Relaxed point defects in RbSnClBr2 (Pnma)

Each is one defect in a periodic cell, named by the atoms that it adds and removes. Nearby atoms may have rearranged, and its site needn't be the most stable one. Unless it was free, the lattice is the bulk crystal's, which may come from another functional.

One interstitial H atom (Br24Cl12HRb12Sn12, charge +1), loosely relaxed in r2SCAN:
61
Lattice="-8.3226 0 7.8429 0 -10.8289 7.8429 8.3226 10.8289 7.8429" pbc="T T T"
Br -1.484 0.563 2.31
Rb -0.666 -2.718 3.973
Rb 0.794 2.724 3.977
Br 1.524 -0.568 5.551
Br -2.416 -0.465 6.33
Br -2.458 -4.903 6.353
Cl -0.165 -8.24 7.13
Cl -0.086 2.849 7.279
Rb -4.823 -2.667 7.737
Sn -0.01 -0.104 7.818
Sn 0.012 -10.759 7.863
Sn 0.032 -5.431 7.852
Rb -3.467 2.692 7.891
Rb 4.688 2.741 8.271
Cl 0.153 -2.732 8.495
Br 2.51 -5.938 9.427
Br 2.581 0.297 9.402
Br -5.762 0.53 9.448
Br 2.509 5.134 9.4
Br -1.703 -6.012 10.282
Br -1.764 0.491 10.376
Br -1.772 4.824 10.382
Br 6.568 4.946 10.377
Cl 4.549 -2.817 10.934
Cl -3.929 -2.659 10.941
Cl 4.394 8.113 11.067
Rb 0.84 2.684 11.227
Sn -4.168 -5.482 11.7
Rb -0.706 -2.767 11.747
Sn -4.11 -0.097 11.752
Sn 4.221 -0.01 11.802
Sn 4.215 5.497 11.769
Cl 3.979 2.615 12.344
Cl -4.402 -8.09 12.465
Cl -4.23 2.68 12.771
Br -6.725 -4.955 13.322
Br 1.448 -0.493 13.34
H -2.466 2.693 13.27
Br 1.512 -4.861 13.383
Br 1.535 5.951 13.374
Cl -1.167 2.714 13.764
Br -2.487 -5.01 14.143
Br -2.465 -0.788 14.226
Br 5.89 -0.454 14.242
Br -2.459 6.211 14.198
Sn -0.046 -5.385 15.61
Rb -4.849 -2.848 15.634
Sn -0.112 0.007 15.57
Sn -0.04 5.448 15.619
Rb 3.447 -2.582 15.669
Rb 4.843 2.731 15.656
Cl 0.166 -2.385 16.366
Cl 0.217 7.84 16.398
Br 2.545 0.564 17.221
Br 2.51 4.865 17.195
Br -1.781 0.532 18.248
Sn 4.13 0.048 19.532
Sn -4.057 -5.324 19.625
Rb -0.584 -2.636 19.64
Rb 0.643 2.721 19.554
Br 1.801 -0.464 21.006

One interstitial H atom (Br24Cl12HRb12Sn12, charge -1), loosely relaxed in r2SCAN:
61
Lattice="-8.3226 0 7.8429 0 -10.8289 7.8429 8.3226 10.8289 7.8429" pbc="T T T"
Rb -0.649 -2.745 4.017
Sn -4.171 0.003 3.971
Rb 0.815 2.703 4.013
Br 1.65 -0.584 5.483
Br -2.578 -0.515 6.278
Br -2.663 -4.776 6.353
Cl -0.103 2.774 7.175
Rb -4.913 -2.581 7.848
Sn 0.137 -9.905 7.905
Sn 0.141 -6.244 7.907
Sn 0.085 -0.174 7.916
Rb -3.311 2.686 7.935
Sn 0.085 5.388 7.902
Rb 4.879 2.7 7.983
H 0.554 -8.104 8.502
Cl 0.244 -2.701 8.522
Br 2.451 0.448 9.285
Br 2.455 4.853 9.316
Br 2.671 -5.931 9.398
Br -5.681 0.531 9.406
Br -1.516 -10.067 10.049
Br -1.492 -6.097 10.086
Br -1.607 4.888 10.331
Br 6.66 4.97 10.316
Br -1.627 0.442 10.355
Cl -3.916 -2.708 11.056
Cl 4.43 -2.725 11.078
Cl 4.413 8.145 11.092
Rb -0.647 -2.797 11.737
Sn -4.171 -5.419 11.838
Rb 0.65 2.68 11.783
Sn -4.076 5.426 11.831
Sn -4.088 -0.034 11.852
Sn 4.198 -0.029 11.906
Sn 4.188 5.471 11.932
Cl 3.851 2.701 12.505
Cl -4.255 2.693 12.593
Cl -4.495 -8.107 12.664
Br -6.49 -4.899 13.173
Br 1.693 -4.884 13.309
Br 1.658 -0.591 13.277
Br 1.643 6.019 13.33
Cl 7.268 2.748 14.022
Br -2.545 -4.901 14.142
Br -2.544 -0.625 14.222
Br 5.674 -0.56 14.185
Br -2.524 5.997 14.226
Cl -0.181 2.582 15.037
Rb -4.847 -2.792 15.698
Rb 3.461 -2.741 15.729
Sn -0.011 -0.037 15.706
Rb 4.523 2.75 15.712
Sn -0.014 5.621 15.776
Cl 0.145 8.117 16.406
Cl 0.285 -2.737 16.603
Br 2.471 0.45 17.146
Br 2.478 5.062 17.189
Br -1.642 0.507 18.124
Rb 0.775 2.729 19.208
Rb -0.654 -2.608 19.762
Br 1.825 -0.475 20.999
